Relaxed structures: P-3m1 HfS2(0001) on F-43m AlP(110)

11 cells of HfS2(0001) on 6 of AlP(110), with [5-4-10] along [1-1-1]; the film is strained by +3.7% and −2.7% in the plane and +0.1% along its normal. The learned potential PET-MAD placed the film on the substrate, for up to three pairs of terminations. DFT then relaxed up to 6 Å on each side of the interface, with the rest of the substrate held and the rest of the film rigid, and the same atoms of each slab alone.

The interface (60 Al, 44 Hf, 60 P and 88 S atoms), relaxed in r2SCAN+rVV10:
252
Lattice="7.7267 5.4636 0 -7.7267 10.9272 0 0 0 56" pbc="T T F"
P -0.005 1.223 7.326
P -3.868 6.686 7.326
P -0.005 6.686 7.326
P 3.858 6.686 7.326
P -3.868 12.15 7.326
P -0.005 12.15 7.326
Al 1.927 2.326 7.933
Al -1.936 7.79 7.933
Al 1.927 7.79 7.933
Al 5.791 7.79 7.933
Al -1.936 13.253 7.933
Al 1.927 13.253 7.933
Al -0.001 0.003 9.348
Al -3.864 5.466 9.348
Al -0.001 5.466 9.348
Al 3.862 5.466 9.348
Al -3.864 10.93 9.348
Al -0.001 10.93 9.348
P -1.934 4.099 9.443
P 1.93 4.099 9.443
P 5.793 4.099 9.443
P -5.797 9.562 9.443
P -1.934 9.562 9.443
P 1.93 9.562 9.443
P 0 1.342 11.341
P -3.863 6.806 11.341
P 0 6.806 11.341
P 3.863 6.806 11.341
P -3.863 12.269 11.341
P 0 12.269 11.341
Al 1.933 2.717 11.38
Al -1.93 8.181 11.38
Al 1.933 8.181 11.38
Al 5.796 8.181 11.38
Al -1.93 13.644 11.38
Al 1.933 13.644 11.38
Al 0 0 13.288
P -1.932 4.098 13.288
P 1.932 4.098 13.288
P 5.795 4.098 13.288
Al -3.863 5.464 13.288
Al 0 5.464 13.288
Al 3.863 5.464 13.288
P -5.795 9.561 13.288
P -1.932 9.561 13.288
P 1.932 9.561 13.288
Al -3.863 10.927 13.288
Al 0 10.927 13.288
P 0 1.366 15.219
Al -1.932 2.732 15.219
Al 1.932 2.732 15.219
P -3.863 6.83 15.219
P 0 6.83 15.219
P 3.863 6.83 15.219
Al -5.795 8.195 15.219
Al -1.932 8.195 15.219
Al 1.932 8.195 15.219
P -3.863 12.293 15.219
P 0 12.293 15.219
Al -1.932 13.659 15.219
Al 0 0 17.151
P -1.932 4.098 17.151
P 1.932 4.098 17.151
P 5.795 4.098 17.151
Al -3.863 5.464 17.151
Al 0 5.464 17.151
Al 3.863 5.464 17.151
P -5.795 9.561 17.151
P -1.932 9.561 17.151
P 1.932 9.561 17.151
Al -3.863 10.927 17.151
Al 0 10.927 17.151
P 0 1.366 19.083
Al -1.932 2.732 19.083
Al 1.932 2.732 19.083
P -3.863 6.83 19.083
P 0 6.83 19.083
P 3.863 6.83 19.083
Al -5.795 8.195 19.083
Al -1.932 8.195 19.083
Al 1.932 8.195 19.083
P -3.863 12.293 19.083
P 0 12.293 19.083
Al -1.932 13.659 19.083
P -1.932 4.075 21.034
P 1.931 4.074 21.036
Al -0.001 5.451 20.997
Al 3.864 5.451 20.997
P -5.793 9.539 21.035
P -1.933 9.542 21.03
P 1.93 9.542 21.027
Al -3.864 10.921 21.005
Al -0.001 10.919 21
Al 3.864 10.917 20.999
P -1.93 15.003 21.034
Al 0.003 16.382 21.003
P -3.865 6.832 22.945
P -0.006 6.837 22.938
P 3.867 6.84 22.935
P 0.002 12.301 22.944
P 0.005 1.371 22.951
Al -1.925 2.742 23.025
Al 1.935 2.747 23.032
Al -5.793 8.208 23.029
Al -1.938 8.209 23.018
Al 1.928 8.202 23.007
P -3.864 12.3 22.953
Al -1.93 13.671 23.025
Al 0.004 5.086 24.47
Al 3.873 5.087 24.463
Al -0.003 10.547 24.471
Al 3.867 10.533 24.466
Al -3.876 10.558 24.5
Al 0.003 16.009 24.486
P -1.939 9.423 25.037
P 1.928 9.408 25.031
P -1.929 14.881 25.047
P -1.924 3.95 25.053
P 1.942 3.971 25.05
P -5.799 9.41 25.057
S 0.816 2.974 28.206
S 4.328 3.967 28.193
S 1.524 6.451 28.222
S 5.035 7.447 28.213
S -4.752 7.9 28.216
S -4.069 11.403 28.153
S -0.546 12.38 28.174
S 0.128 15.889 28.167
S -1.981 5.45 28.253
S -1.245 8.896 28.264
S 2.253 9.904 28.279
Hf -0.602 1.462 29.627
Hf 2.907 2.455 29.607
Hf 3.619 5.928 29.641
Hf -5.506 9.899 29.593
Hf -1.984 10.893 29.625
Hf -1.302 14.371 29.588
Hf 0.111 4.933 29.661
Hf -2.691 7.423 29.694
Hf 0.815 8.414 29.704
Hf 4.326 9.406 29.691
Hf 1.529 11.892 29.659
S 5.71 5.405 31.049
S -6.231 11.868 31.036
S -2.728 12.879 31.03
S 0.772 13.892 31.036
S -1.313 3.419 31.09
S 2.196 4.414 31.068
S -4.13 5.928 31.116
S -0.61 6.898 31.119
S 2.903 7.884 31.108
S -3.449 9.43 31.06
S 0.073 10.417 31.092
S 0.736 2.913 34.079
S 4.248 3.906 34.079
S -2.074 5.396 34.079
S 1.438 6.39 34.079
S 4.95 7.383 34.079
S -4.884 7.88 34.079
S -1.372 8.873 34.079
S 2.141 9.866 34.079
S -4.181 11.357 34.079
S -0.669 12.35 34.079
S 0.033 15.827 34.079
Hf -0.696 1.415 35.507
Hf 2.816 2.408 35.507
Hf 0.006 4.891 35.507
Hf 3.519 5.885 35.507
Hf -2.803 7.375 35.507
Hf 0.709 8.368 35.507
Hf 4.221 9.362 35.507
Hf -5.613 9.858 35.507
Hf -2.101 10.852 35.507
Hf 1.411 11.845 35.507
Hf -1.398 14.329 35.507
S -1.426 3.392 36.935
S 2.086 4.386 36.935
S 5.598 5.379 36.935
S -0.723 6.869 36.935
S 2.789 7.862 36.935
S -3.533 9.352 36.935
S -0.021 10.346 36.935
S 3.491 11.339 36.935
S -6.343 11.836 36.935
S -2.831 12.829 36.935
S 0.681 13.823 36.935
S 0.736 2.913 39.969
S 4.248 3.906 39.969
S -2.074 5.396 39.969
S 1.438 6.39 39.969
S 4.95 7.383 39.969
S -4.884 7.88 39.969
S -1.372 8.873 39.969
S 2.141 9.866 39.969
S -4.181 11.357 39.969
S -0.669 12.35 39.969
S 0.033 15.827 39.969
Hf -0.696 1.415 41.398
Hf 2.816 2.408 41.398
Hf 0.006 4.891 41.398
Hf 3.519 5.885 41.398
Hf -2.803 7.375 41.398
Hf 0.709 8.368 41.398
Hf 4.221 9.362 41.398
Hf -5.613 9.858 41.398
Hf -2.101 10.852 41.398
Hf 1.411 11.845 41.398
Hf -1.398 14.329 41.398
S -1.426 3.392 42.825
S 2.086 4.386 42.825
S 5.598 5.379 42.825
S -0.723 6.869 42.825
S 2.789 7.862 42.825
S -3.533 9.352 42.825
S -0.021 10.346 42.825
S 3.491 11.339 42.825
S -6.343 11.836 42.825
S -2.831 12.829 42.825
S 0.681 13.823 42.825
S 0.652 2.876 45.837
S 4.164 3.869 45.837
S -2.158 5.359 45.837
S 1.355 6.353 45.837
S 4.867 7.346 45.837
S -4.967 7.843 45.837
S -1.455 8.836 45.837
S 2.057 9.829 45.837
S -4.265 11.319 45.837
S -0.753 12.313 45.837
S -0.05 15.79 45.837
Hf -0.782 1.373 47.263
Hf 2.73 2.366 47.263
Hf -0.08 4.849 47.263
Hf 3.432 5.843 47.263
Hf -2.89 7.333 47.263
Hf 0.623 8.326 47.263
Hf 4.135 9.32 47.263
Hf -5.699 9.816 47.263
Hf -2.187 10.81 47.263
Hf 1.325 11.803 47.263
Hf -1.485 14.287 47.263
S -1.512 3.356 48.691
S 2 4.35 48.691
S 5.512 5.343 48.691
S -0.809 6.833 48.691
S 2.703 7.826 48.691
S -3.619 9.316 48.691
S -0.107 10.31 48.691
S 3.405 11.303 48.691
S -6.429 11.8 48.691
S -2.917 12.793 48.691
S 0.596 13.787 48.691

The strained slab of P-3m1 HfS2(0001) alone (44 Hf and 88 S atoms), relaxed in r2SCAN+rVV10:
132
Lattice="7.7267 5.4636 0 -7.7267 10.9272 0 0 0 33.6" pbc="T T F"
S 0.849 2.958 6.567
S 4.361 3.953 6.569
S -1.96 5.442 6.569
S 1.552 6.436 6.569
S 5.063 7.43 6.569
S -4.771 7.925 6.569
S -1.257 8.919 6.569
S 2.254 9.911 6.569
S -4.068 11.403 6.568
S -0.555 12.396 6.569
S 0.146 15.873 6.567
Hf -0.585 1.456 7.994
Hf 2.928 2.449 7.995
Hf 0.118 4.933 7.995
Hf 3.631 5.925 7.999
Hf -2.693 7.417 7.995
Hf 0.822 8.407 7.999
Hf 4.333 9.403 7.997
Hf -5.502 9.9 7.996
Hf -1.989 10.892 7.997
Hf 1.523 11.884 7.997
Hf -1.286 14.369 7.998
S -1.316 3.436 9.421
S 2.195 4.428 9.423
S 5.708 5.423 9.422
S -4.126 5.921 9.423
S -0.614 6.912 9.422
S 2.9 7.907 9.423
S -3.423 9.396 9.422
S 0.089 10.39 9.422
S -6.232 11.881 9.42
S -2.722 12.873 9.421
S 0.791 13.867 9.422
S 0.737 2.915 12.421
S 4.25 3.909 12.421
S -2.072 5.399 12.421
S 1.44 6.392 12.421
S 4.952 7.385 12.421
S -4.882 7.882 12.421
S -1.37 8.876 12.421
S 2.142 9.869 12.421
S -4.18 11.359 12.421
S -0.667 12.352 12.421
S 0.035 15.829 12.421
Hf -0.694 1.417 13.85
Hf 2.818 2.41 13.85
Hf 0.008 4.894 13.85
Hf 3.52 5.887 13.85
Hf -2.801 7.377 13.85
Hf 0.711 8.371 13.85
Hf 4.223 9.364 13.85
Hf -5.611 9.861 13.85
Hf -2.099 10.854 13.85
Hf 1.413 11.848 13.85
Hf -1.397 14.331 13.85
S -1.424 3.395 15.278
S 2.088 4.388 15.278
S 5.6 5.381 15.278
S -0.722 6.872 15.278
S 2.79 7.865 15.278
S -3.531 9.355 15.278
S -0.019 10.348 15.278
S 3.493 11.342 15.278
S -6.341 11.838 15.278
S -2.829 12.832 15.278
S 0.683 13.825 15.278
S 0.737 2.915 18.312
S 4.25 3.909 18.312
S -2.072 5.399 18.312
S 1.44 6.392 18.312
S 4.952 7.385 18.312
S -4.882 7.882 18.312
S -1.37 8.876 18.312
S 2.142 9.869 18.312
S -4.18 11.359 18.312
S -0.667 12.352 18.312
S 0.035 15.829 18.312
Hf -0.694 1.417 19.74
Hf 2.818 2.41 19.74
Hf 0.008 4.894 19.74
Hf 3.52 5.887 19.74
Hf -2.801 7.377 19.74
Hf 0.711 8.371 19.74
Hf 4.223 9.364 19.74
Hf -5.611 9.861 19.74
Hf -2.099 10.854 19.74
Hf 1.413 11.848 19.74
Hf -1.397 14.331 19.74
S -1.424 3.395 21.168
S 2.088 4.388 21.168
S 5.6 5.381 21.168
S -0.722 6.872 21.168
S 2.79 7.865 21.168
S -3.531 9.355 21.168
S -0.019 10.348 21.168
S 3.493 11.342 21.168
S -6.341 11.838 21.168
S -2.829 12.832 21.168
S 0.683 13.825 21.168
S 0.654 2.878 24.18
S 4.166 3.872 24.18
S -2.156 5.362 24.18
S 1.356 6.355 24.18
S 4.868 7.348 24.18
S -4.966 7.845 24.18
S -1.453 8.838 24.18
S 2.059 9.832 24.18
S -4.263 11.322 24.18
S -0.751 12.315 24.18
S -0.049 15.792 24.18
Hf -0.781 1.375 25.605
Hf 2.732 2.369 25.605
Hf -0.078 4.852 25.605
Hf 3.434 5.845 25.605
Hf -2.888 7.335 25.605
Hf 0.624 8.329 25.605
Hf 4.136 9.322 25.605
Hf -5.698 9.819 25.605
Hf -2.186 10.812 25.605
Hf 1.327 11.806 25.605
Hf -1.483 14.289 25.605
S -1.51 3.359 27.033
S 2.002 4.352 27.033
S 5.514 5.345 27.033
S -0.808 6.835 27.033
S 2.704 7.829 27.033
S -3.617 9.319 27.033
S -0.105 10.312 27.033
S 3.407 11.306 27.033
S -6.427 11.802 27.033
S -2.915 12.796 27.033
S 0.597 13.789 27.033
